Relaxed structures from a DFT study of Si on Hf's site in HfSiO4 (I41/amd)

They can include metastable forms, forms that only their symmetry keeps from distorting, and reference structures, such as a clean host or a free molecule. Many lattices were held, and may come from another functional. Learned potentials proposed many of the starting structures, and made any amorphous part.

A supercell with the defect (15 Hf, 64 O and 17 Si atoms, charge -2), relaxed in r2SCAN:
96
Lattice="-6.5812 -6.5812 -5.9708 -6.5812 6.5812 5.9708 -6.5812 6.5812 -5.9708" pbc="T T T"
O -13.121 0.328 -10.598
Si -13.166 1.645 -9.689
O -14.386 1.618 -8.59
O -11.948 1.624 -8.581
Hf -9.884 1.642 -8.208
O -9.876 -2.849 -7.807
O -9.855 -0.428 -7.787
O -16.448 3.712 -7.788
O -9.854 3.713 -7.795
O -13.157 3.723 -7.143
Si -9.862 -1.651 -6.719
Hf -13.158 1.642 -6.725
Si -16.443 4.928 -6.717
Si -9.854 4.934 -6.723
O -11.074 1.641 -6.302
O -8.655 1.661 -6.3
O -11.085 -1.66 -5.654
O -8.665 -1.634 -5.629
O -17.645 4.928 -5.627
O -15.226 4.93 -5.647
O -11.069 4.933 -5.647
O -8.64 4.947 -5.645
Hf -6.571 -1.719 -5.258
Si -9.865 1.644 -5.226
Hf -13.153 4.938 -5.224
Hf -6.559 4.961 -5.204
O -13.119 0.427 -4.856
O -6.567 0.425 -4.826
O -13.105 2.865 -4.832
O -6.564 2.86 -4.799
O -13.212 7.014 -4.785
O -6.559 -3.597 -4.566
O -9.852 0.423 -4.161
O -9.869 2.861 -4.153
O -16.446 6.998 -4.138
O -9.898 7.009 -4.125
Si -13.176 1.638 -3.758
Hf -9.846 -1.66 -3.739
Si -6.556 1.626 -3.735
Hf -16.443 4.909 -3.727
Hf -9.871 4.94 -3.732
Si -13.185 8.245 -3.73
O -7.812 -1.588 -3.283
O -5.34 -1.586 -3.28
O -14.366 4.931 -3.332
O -7.809 4.882 -3.296
O -5.352 4.88 -3.293
O -11.942 4.973 -3.34
O -14.505 1.616 -2.898
O -11.923 1.57 -2.724
O -7.796 1.633 -2.673
O -14.402 8.276 -2.662
O -11.952 8.271 -2.677
O -5.364 1.635 -2.634
Hf -9.868 1.625 -2.261
Si -6.576 -1.635 -2.243
Hf -3.229 1.639 -2.198
Si -6.581 4.917 -2.241
Si -13.151 4.999 -2.238
Hf -9.871 8.22 -2.238
O -9.861 -0.451 -1.837
O -3.3 -0.45 -1.838
O -9.892 3.701 -1.816
O -9.866 6.133 -1.819
O -6.594 3.716 -1.152
O -6.579 6.135 -1.173
O -13.177 6.28 -1.248
O -13.174 10.306 -1.17
O -6.587 -0.438 -1.138
O -13.105 3.879 -1.116
Si -12.854 1.406 -0.846
Hf -6.599 1.642 -0.749
Si -9.871 4.919 -0.741
Hf -13.161 8.249 -0.74
O -11.04 1.498 -0.39
O -2.242 1.611 -0.387
O -11.077 8.232 -0.357
O -8.658 1.653 -0.33
O -8.653 8.221 -0.31
O -4.638 1.652 -0.238
O -11.066 4.947 0.346
O -8.648 4.92 0.328
Si -9.876 1.615 0.741
Si -3.349 1.637 0.744
Hf -6.575 4.939 0.738
Si -9.883 8.221 0.752
O -6.636 2.879 1.171
O -9.921 2.848 1.798
O -3.29 2.85 1.839
O -9.935 6.986 1.789
O -9.926 9.457 1.792
Hf -9.883 4.95 2.239
O -5.35 4.912 2.631
O -7.78 4.986 2.671
Si -6.545 4.937 3.727
O -6.406 6.122 4.832

A supercell with the defect (15 Hf, 64 O and 17 Si atoms, charge -2), relaxed in HSE06:
96
Lattice="-6.5812 -6.5812 -5.9708 -6.5812 6.5812 5.9708 -6.5812 6.5812 -5.9708" pbc="T T T"
O -13.12 0.332 -10.603
Si -13.164 1.644 -9.687
O -14.382 1.618 -8.588
O -11.95 1.623 -8.577
Hf -9.883 1.642 -8.207
O -9.875 -2.847 -7.809
O -9.855 -0.432 -7.789
O -16.449 3.714 -7.79
O -9.855 3.714 -7.795
O -13.157 3.725 -7.14
Si -9.861 -1.652 -6.719
Hf -13.158 1.641 -6.725
Si -16.444 4.928 -6.717
Si -9.855 4.933 -6.723
O -11.072 1.641 -6.303
O -8.659 1.66 -6.301
O -11.081 -1.661 -5.652
O -8.666 -1.638 -5.627
O -17.643 4.928 -5.626
O -15.229 4.93 -5.644
O -11.068 4.933 -5.645
O -8.645 4.945 -5.642
Hf -6.57 -1.723 -5.257
Si -9.865 1.644 -5.225
Hf -13.154 4.937 -5.224
Hf -6.56 4.966 -5.205
O -13.122 0.428 -4.858
O -6.568 0.428 -4.827
O -13.111 2.861 -4.835
O -6.566 2.859 -4.801
O -13.211 7.015 -4.787
O -6.557 -3.6 -4.567
O -9.854 0.425 -4.158
O -9.869 2.859 -4.151
O -16.446 7.001 -4.138
O -9.898 7.011 -4.122
Si -13.177 1.637 -3.759
Hf -9.846 -1.66 -3.738
Si -6.558 1.627 -3.735
Hf -16.443 4.909 -3.728
Hf -9.871 4.94 -3.732
Si -13.184 8.244 -3.73
O -7.811 -1.592 -3.284
O -5.342 -1.588 -3.282
O -14.363 4.932 -3.332
O -7.806 4.887 -3.299
O -5.354 4.883 -3.296
O -11.944 4.973 -3.343
O -14.501 1.614 -2.892
O -11.926 1.575 -2.724
O -7.794 1.633 -2.671
O -14.399 8.273 -2.661
O -11.953 8.269 -2.675
O -5.367 1.635 -2.634
Hf -9.87 1.626 -2.259
Si -6.577 -1.636 -2.243
Hf -3.226 1.637 -2.199
Si -6.58 4.918 -2.241
Si -13.15 5.004 -2.239
Hf -9.871 8.22 -2.238
O -9.861 -0.453 -1.838
O -3.3 -0.454 -1.84
O -9.889 3.706 -1.82
O -9.868 6.132 -1.821
O -6.592 3.718 -1.152
O -6.579 6.132 -1.17
O -13.176 6.282 -1.248
O -13.172 10.305 -1.169
O -6.588 -0.441 -1.137
O -13.101 3.887 -1.114
Si -12.865 1.416 -0.847
Hf -6.598 1.641 -0.75
Si -9.87 4.92 -0.742
Hf -13.16 8.248 -0.738
O -11.034 1.51 -0.392
O -2.251 1.608 -0.39
O -11.074 8.233 -0.358
O -8.657 1.653 -0.331
O -8.656 8.221 -0.314
O -4.64 1.65 -0.239
O -11.063 4.947 0.348
O -8.65 4.92 0.329
Si -9.873 1.617 0.741
Si -3.353 1.636 0.744
Hf -6.575 4.937 0.738
Si -9.882 8.222 0.752
O -6.632 2.876 1.169
O -9.918 2.846 1.801
O -3.291 2.847 1.84
O -9.931 6.988 1.79
O -9.922 9.455 1.793
Hf -9.884 4.95 2.238
O -5.353 4.915 2.63
O -7.778 4.98 2.667
Si -6.547 4.934 3.727
O -6.419 6.116 4.833

A supercell with the defect (15 Hf, 64 O and 17 Si atoms, charge -2), relaxed in PBEsol:
96
Lattice="-6.5812 -6.5812 -5.9708 -6.5812 6.5812 5.9708 -6.5812 6.5812 -5.9708" pbc="T T T"
O -13.124 0.358 -10.65
Si -13.158 1.651 -9.684
O -14.382 1.621 -8.585
O -11.941 1.624 -8.574
Hf -9.877 1.642 -8.206
O -9.877 -2.855 -7.813
O -9.856 -0.429 -7.796
O -16.449 3.713 -7.799
O -9.857 3.711 -7.8
O -13.157 3.721 -7.137
Si -9.863 -1.652 -6.717
Hf -13.158 1.643 -6.718
Si -16.447 4.932 -6.717
Si -9.86 4.934 -6.72
O -11.077 1.643 -6.305
O -8.653 1.654 -6.317
O -11.086 -1.658 -5.639
O -8.66 -1.639 -5.622
O -17.652 4.928 -5.62
O -15.227 4.934 -5.635
O -11.079 4.935 -5.636
O -8.647 4.942 -5.631
Hf -6.571 -1.698 -5.254
Si -9.86 1.644 -5.222
Hf -13.156 4.934 -5.224
Hf -6.567 4.962 -5.218
O -13.137 0.426 -4.86
O -6.573 0.428 -4.831
O -13.134 2.866 -4.849
O -6.572 2.866 -4.811
O -13.19 7.008 -4.802
O -6.554 -3.607 -4.606
O -9.836 0.416 -4.155
O -9.843 2.871 -4.152
O -16.445 7.002 -4.128
O -9.89 7.008 -4.121
Si -13.167 1.643 -3.751
Hf -9.852 -1.653 -3.736
Si -6.568 1.634 -3.732
Hf -16.444 4.918 -3.728
Hf -9.869 4.936 -3.732
Si -13.172 8.237 -3.732
O -7.812 -1.596 -3.3
O -5.341 -1.589 -3.298
O -14.368 4.928 -3.333
O -7.806 4.905 -3.311
O -5.35 4.899 -3.308
O -11.941 4.957 -3.343
O -14.49 1.622 -2.858
O -11.88 1.61 -2.774
O -7.8 1.638 -2.654
O -14.392 8.255 -2.654
O -11.942 8.253 -2.662
O -5.362 1.639 -2.632
Si -6.577 -1.634 -2.245
Hf -9.893 1.633 -2.247
Hf -3.236 1.638 -2.208
Si -6.579 4.925 -2.242
Si -13.15 4.971 -2.231
Hf -9.867 8.222 -2.239
O -9.863 -0.443 -1.842
O -3.302 -0.447 -1.846
O -9.877 3.713 -1.833
O -9.869 6.145 -1.827
O -6.577 6.143 -1.16
O -13.168 6.246 -1.212
O -13.169 10.285 -1.167
O -6.586 -0.435 -1.134
O -6.588 3.719 -1.146
O -13.112 3.836 -1.102
Si -12.983 1.483 -0.753
Hf -6.593 1.644 -0.752
Si -9.868 4.926 -0.743
Hf -13.159 8.239 -0.741
O -11.044 1.559 -0.383
O -2.192 1.602 -0.392
O -11.08 8.233 -0.36
O -8.641 1.654 -0.328
O -4.602 1.652 -0.278
O -8.655 8.223 -0.325
O -8.645 4.924 0.337
O -11.068 4.949 0.353
Si -9.871 1.629 0.743
Si -3.325 1.636 0.738
Hf -6.576 4.942 0.743
Si -9.881 8.224 0.753
O -6.61 2.876 1.162
O -9.901 2.855 1.824
O -3.283 2.853 1.841
O -9.926 6.989 1.805
O -9.92 9.459 1.807
Hf -9.879 4.946 2.239
O -5.354 4.927 2.634
O -7.788 4.968 2.654
Si -6.56 4.936 3.735
O -6.486 6.109 4.86

A supercell with the defect (15 Hf, 64 O and 17 Si atoms, charge -2), relaxed in RPBE:
96
Lattice="-6.5812 -6.5812 -5.9708 -6.5812 6.5812 5.9708 -6.5812 6.5812 -5.9708" pbc="T T T"
O -13.129 0.358 -10.65
Si -13.16 1.649 -9.689
O -14.385 1.62 -8.597
O -11.939 1.623 -8.587
Hf -9.878 1.642 -8.208
O -9.877 -2.858 -7.802
O -9.857 -0.425 -7.787
O -16.448 3.71 -7.79
O -9.857 3.708 -7.791
O -13.158 3.717 -7.148
Si -9.864 -1.651 -6.717
Hf -13.158 1.643 -6.718
Si -16.447 4.932 -6.717
Si -9.861 4.934 -6.72
O -11.08 1.644 -6.296
O -8.649 1.653 -6.307
O -11.09 -1.658 -5.648
O -8.657 -1.639 -5.633
O -17.656 4.928 -5.632
O -15.224 4.933 -5.645
O -11.083 4.933 -5.646
O -8.644 4.943 -5.641
Hf -6.572 -1.703 -5.26
Si -9.86 1.644 -5.222
Hf -13.156 4.933 -5.223
Hf -6.568 4.964 -5.221
O -13.135 0.424 -4.846
O -6.571 0.422 -4.822
O -13.132 2.87 -4.837
O -6.57 2.868 -4.802
O -13.19 7.004 -4.792
O -6.558 -3.612 -4.608
O -9.839 0.413 -4.164
O -9.842 2.874 -4.161
O -16.446 6.999 -4.14
O -9.888 7.004 -4.133
Hf -9.853 -1.653 -3.736
Si -13.165 1.644 -3.746
Si -6.565 1.632 -3.732
Hf -16.445 4.918 -3.728
Hf -9.869 4.936 -3.732
Si -13.172 8.237 -3.732
O -7.815 -1.595 -3.291
O -5.339 -1.592 -3.289
O -14.372 4.923 -3.322
O -7.809 4.904 -3.301
O -5.347 4.901 -3.298
O -11.938 4.955 -3.331
O -14.485 1.626 -2.855
O -11.88 1.615 -2.774
O -7.802 1.637 -2.663
O -14.396 8.255 -2.663
O -11.939 8.253 -2.672
O -5.356 1.638 -2.641
Si -6.577 -1.635 -2.246
Hf -9.895 1.635 -2.244
Hf -3.231 1.639 -2.202
Si -6.579 4.925 -2.242
Si -13.151 4.963 -2.23
Hf -9.867 8.222 -2.24
O -9.863 -0.439 -1.831
O -3.303 -0.443 -1.834
O -9.878 3.71 -1.822
O -9.867 6.149 -1.818
O -6.587 3.715 -1.156
O -6.578 6.146 -1.169
O -13.17 6.241 -1.22
O -13.17 10.286 -1.176
O -6.585 -0.432 -1.143
O -13.113 3.817 -1.115
Si -12.988 1.489 -0.753
Hf -6.591 1.643 -0.753
Si -9.868 4.927 -0.744
Hf -13.159 8.238 -0.74
O -11.058 1.565 -0.371
O -2.174 1.605 -0.379
O -11.083 8.232 -0.35
O -8.641 1.654 -0.319
O -4.597 1.653 -0.27
O -8.65 8.224 -0.315
O -8.642 4.923 0.327
O -11.072 4.951 0.342
Si -9.876 1.63 0.742
Si -3.317 1.637 0.737
Hf -6.576 4.943 0.744
Si -9.88 8.224 0.753
O -6.611 2.879 1.171
O -9.904 2.86 1.813
O -3.279 2.857 1.831
O -9.923 6.986 1.797
O -9.92 9.462 1.799
Hf -9.879 4.946 2.239
O -5.351 4.928 2.645
O -7.793 4.971 2.665
Si -6.562 4.941 3.737
O -6.492 6.123 4.848
